Relaxed surfaces of NiHo2Bi2 (P-4m2)

Miller indices refer to the conventional cell with roughly a = 4.5 Å, c = 6.4 Å. A slab's termination, or an adsorbate's site, needn't be the most stable one. Unless it was free, the lattice is the bulk crystal's, which may come from another functional.

A (001) slab (4 Bi, 4 Ho and 2 Ni atoms), relaxed in RPBE:
10
Lattice="4.5627 0 0 0 4.5627 0 0 0 25.2361" pbc="T T F"
Bi 0 2.281 7.634
Ho 2.281 0 7.809
Ni 0 0 9.349
Bi 2.281 0 11
Ho 0 2.281 11.007
Ho 2.281 0 14.23
Bi 0 2.281 14.236
Ni 0 0 15.887
Ho 0 2.281 17.427
Bi 2.281 0 17.602

A (001) slab with C added as an adsorbate (8 Bi, 1 C, 8 Ho and 4 Ni atoms), relaxed in RPBE with the first 10 atoms held:
21
Lattice="4.5627 4.5627 0 -4.5627 4.5627 0 0 0 25.2361" pbc="T T F"
Bi 0 2.281 6.384
Bi 0 6.844 6.384
Ho -2.281 4.563 6.559
Ho 2.281 4.563 6.559
Ni 0 0 8.099
Ni 0 4.563 8.099
Bi -2.281 4.563 9.75
Bi 2.281 4.563 9.75
Ho 0 2.281 9.757
Ho 0 6.844 9.757
Ho -2.281 4.523 12.943
Ho 2.281 4.605 12.943
Bi 0.03 2.283 13.048
Bi -0.03 6.846 13.048
Ni 0 0.002 14.691
Ni 0 4.564 14.691
Bi 2.281 4.545 16.23
Bi -2.282 4.585 16.23
Ho -0.092 2.283 16.356
Ho 0.091 6.846 16.356
C -2.282 2.283 17.181

A (001) slab with CH3 added as an adsorbate (8 Bi, 1 C, 3 H, 8 Ho and 4 Ni atoms), relaxed in RPBE with the first 10 atoms held:
24
Lattice="4.5627 4.5627 0 -4.5627 4.5627 0 0 0 25.2361" pbc="T T F"
Bi 0 2.281 6.384
Bi 0 6.844 6.384
Ho -2.281 4.563 6.559
Ho 2.281 4.563 6.559
Ni 0 0 8.099
Ni 0 4.563 8.099
Bi -2.281 4.563 9.75
Bi 2.281 4.563 9.75
Ho 0 2.281 9.757
Ho 0 6.844 9.757
Ho -2.288 4.555 12.985
Ho 2.276 4.555 12.985
Bi -0.006 6.837 13.01
Bi -0.006 2.272 13.063
Ni -0.007 4.593 14.661
Ni -0.007 9.078 14.667
Ho -0.006 6.832 16.233
Bi -2.283 4.548 16.262
Bi 2.27 4.549 16.261
Ho -0.004 2.258 16.604
C 0 2.153 18.968
H -0.153 1.131 19.36
H 0.953 2.512 19.397
H -0.798 2.776 19.411

A (001) slab with CH3 added as an adsorbate (8 Bi, 1 C, 3 H, 8 Ho and 4 Ni atoms), relaxed in RPBE with the first 10 atoms held:
24
Lattice="4.5627 4.5627 0 -4.5627 4.5627 0 0 0 25.2361" pbc="T T F"
Bi 0 2.281 6.384
Bi 0 6.844 6.384
Ho -2.281 4.563 6.559
Ho 2.281 4.563 6.559
Ni 0 0 8.099
Ni 0 4.563 8.099
Bi -2.281 4.563 9.75
Bi 2.281 4.563 9.75
Ho 0 2.281 9.757
Ho 0 6.844 9.757
Bi -0.024 2.286 13.013
Ho -2.281 4.568 12.964
Ho 2.281 4.566 12.963
Bi 0.024 6.849 13.013
Ni -0.002 0.007 14.664
Ni 0.002 4.569 14.664
Bi 2.281 4.08 16.208
Bi -2.281 5.064 16.205
Ho -0.502 2.298 16.278
Ho 0.502 6.861 16.278
C -2.281 2.333 18.257
H -1.429 2.92 18.666
H 1.429 7.483 18.666
H 2.281 5.934 18.797

A (001) slab (8 Bi, 8 Ho and 4 Ni atoms), relaxed in RPBE with the first 10 atoms held:
20
Lattice="4.5627 4.5627 0 -4.5627 4.5627 0 0 0 25.2361" pbc="T T F"
Bi 0 2.281 6.384
Bi 0 6.844 6.384
Ho -2.281 4.563 6.559
Ho 2.281 4.563 6.559
Ni 0 0 8.099
Ni 0 4.563 8.099
Bi -2.281 4.563 9.75
Bi 2.281 4.563 9.75
Ho 0 2.281 9.757
Ho 0 6.844 9.757
Bi -0.003 2.277 13.001
Ho -2.284 4.559 12.982
Ho 2.279 4.559 12.982
Bi -0.003 6.84 12.997
Ni -0.003 4.559 14.637
Ni -0.003 9.12 14.637
Ho -0.003 2.275 16.193
Ho -0.003 6.839 16.185
Bi -2.284 4.557 16.349
Bi 2.278 4.557 16.349
